Relaxed point defects in MgSnAs2 (I-42d)

Each is one defect in a periodic cell, named by the atoms that it adds and removes. Nearby atoms may have rearranged, and its site needn't be the most stable one. Unless it was free, the lattice is the bulk crystal's, which may come from another functional.

One Mg vacancy (As32Mg15Sn16, net moment 1.6 μB), relaxed in r2SCAN+rVV10:
63
Lattice="-12.1435 0 0 0 -12.1435 0 18.2152 18.2152 11.8707" pbc="T T T"
Sn -9.153 -9.141 0.014
Mg -6.072 -6.072 0
Sn -2.99 -3.003 0.014
Mg -6.072 0 0.012
As -1.389 -1.342 1.26
As 1.389 1.342 1.26
As -7.605 -7.606 1.484
As -1.518 -7.594 1.477
As -4.538 -4.537 1.484
As 1.518 -4.549 1.477
As -7.593 -1.521 1.496
As -4.551 1.521 1.496
Mg -0.019 -2.956 2.871
Sn -2.984 -0.033 2.901
Sn 2.984 0.033 2.901
Mg 0.019 2.956 2.871
Sn -3.024 -6.067 2.966
Sn 3.024 -6.077 2.966
Mg -6.071 -3.034 2.978
Mg -6.072 3.034 2.978
As -1.495 -4.518 4.424
As -4.528 -1.514 4.443
As 1.515 -1.516 4.425
As -1.515 1.516 4.425
As 4.528 1.514 4.443
As 1.495 4.518 4.424
As 4.551 -4.564 4.454
As -4.551 4.564 4.454
Mg 3.028 -3.036 5.927
Sn 0 0 5.916
Sn 6.072 0 5.935
Mg -3.028 3.036 5.927
Mg 3.036 3.044 5.944
Sn 0 6.072 5.935
Mg 9.107 9.099 5.944
Sn 6.072 6.072 5.955
As 1.508 1.521 7.417
As 7.585 1.544 7.428
As 4.556 4.557 7.446
As 10.59 4.577 7.447
As 1.554 7.567 7.447
As 7.588 7.587 7.446
As 4.558 10.6 7.428
As 10.635 10.622 7.417
Sn 12.138 3.047 8.905
Sn 12.148 9.096 8.905
Mg 3.038 12.143 8.892
Mg 9.105 12.144 8.892
Sn 6.105 3.088 8.97
Mg 3.116 6.09 9
Mg 9.028 6.053 9
Sn 6.039 9.056 8.97
As 13.666 4.554 10.394
As 10.621 7.589 10.394
As 7.593 10.622 10.375
As 13.678 10.61 10.386
As 4.55 13.665 10.375
As 10.609 13.677 10.386
As 7.413 4.683 10.611
As 4.73 7.46 10.611
Sn 15.212 9.062 11.856
Mg 6.072 12.143 11.859
Sn 9.075 15.225 11.856

One interstitial H atom (As24HMg12Sn12, charge +1), relaxed in r2SCAN+rVV10:
49
Lattice="3.0359 -9.1076 -5.9354 3.0359 9.1076 -5.9354 9.1076 -3.0359 5.9354" pbc="T T T"
Mg 6.066 -3.059 -8.933
Sn 9.206 -0.106 -8.839
Mg 5.775 3.179 -8.753
As 4.542 -4.561 -7.44
As 7.574 -1.554 -7.426
As 4.5 1.449 -7.393
Sn 6.19 -6.014 -6.059
Mg 9.113 -3.04 -5.936
Mg 15.022 -3.02 -5.922
Sn 6.087 -0.015 -5.931
Sn 12.11 0.024 -5.913
Mg 9.075 3.046 -5.942
Sn 6.036 6.077 -5.937
As 4.741 -7.681 -4.552
As 4.542 -1.522 -4.468
As 7.61 1.506 -4.466
As 4.544 4.532 -4.468
As 7.605 -4.554 -4.445
As 13.624 -4.578 -4.428
As 10.603 -1.512 -4.444
H 4.562 -6.562 -3.501
Mg 9.109 -6.104 -2.993
Sn 12.085 -3.07 -2.972
Sn 6.048 -3.043 -2.994
Mg 3.008 -0.018 -2.996
Mg 9.1 -0.003 -2.958
Sn 6.097 3.033 -3.007
Mg 9.095 6.059 -2.954
As 4.582 1.485 -1.553
As 10.575 -10.587 -1.485
As 7.577 -7.567 -1.478
As 4.519 -4.555 -1.499
As 10.582 -4.583 -1.485
As 7.569 -1.536 -1.505
As 10.631 1.517 -1.489
As 7.579 4.545 -1.481
As 1.487 -1.451 -1.433
Mg 12.155 -6.058 -0.034
Sn 9.075 -3.048 -0.013
Mg 6.08 -0.004 -0.027
Mg 12.115 -0.018 0.003
Sn 9.097 3.018 -0.012
As 10.59 -7.512 1.455
As 7.547 -4.542 1.478
As 4.587 -1.55 1.45
As 10.603 -1.54 1.469
As 7.583 1.499 1.469
Sn 9.098 -0.02 2.948
Sn 9.073 -6.014 2.985

One interstitial H atom (As24HMg12Sn12, charge -1), relaxed in r2SCAN+rVV10:
49
Lattice="3.0359 -9.1076 -5.9354 3.0359 9.1076 -5.9354 9.1076 -3.0359 5.9354" pbc="T T T"
Mg 5.867 2.786 -9.151
Mg 6.088 -3.035 -8.867
As 4.568 -4.567 -7.392
As 7.612 -1.5 -7.408
As 4.535 1.497 -7.326
Sn 6.156 -6.065 -5.939
Mg 3.054 -2.998 -5.937
Mg 9.137 -2.982 -5.905
Sn 6.101 0.007 -5.886
Mg 3.039 3.078 -5.919
Sn 12.371 -0.087 -5.775
Mg 14.961 -2.713 -5.655
H 13.936 -1.348 -4.557
As 7.645 1.552 -4.453
As 4.76 -7.598 -4.404
As 13.654 -4.579 -4.4
As 7.641 -4.531 -4.439
As 4.559 -1.506 -4.413
As 10.657 -1.497 -4.403
As 4.562 4.586 -4.441
Sn 6.026 -3.106 -2.959
Mg 9.113 0.008 -2.955
Sn 6.099 3.056 -2.989
Sn 6.212 -9.126 -2.912
Mg 9.076 -6.118 -2.929
Sn 12.148 -3.039 -2.926
Mg 2.97 -0.031 -2.916
As 10.633 -10.623 -1.616
As 4.405 -4.647 -1.596
As 10.604 -4.574 -1.479
As 7.572 -1.547 -1.512
As 4.584 1.513 -1.526
As 10.623 1.547 -1.477
As 7.59 4.586 -1.47
As 7.697 -7.668 -1.366
As 1.37 -1.371 -1.318
Mg 6.054 -6.07 -0.122
Sn 3 -3.014 -0.068
Sn 9.098 -3.042 -0.007
Mg 6.087 -0.01 -0.018
Sn 9.104 3.058 0.012
As 7.541 -4.561 1.436
As 4.575 -1.553 1.438
As 10.649 -1.522 1.458
As 7.581 1.528 1.475
As 10.658 -7.429 1.572
Mg 6.059 -3.054 2.916
Sn 9.135 0.012 2.925
Sn 9.083 -5.959 3.015
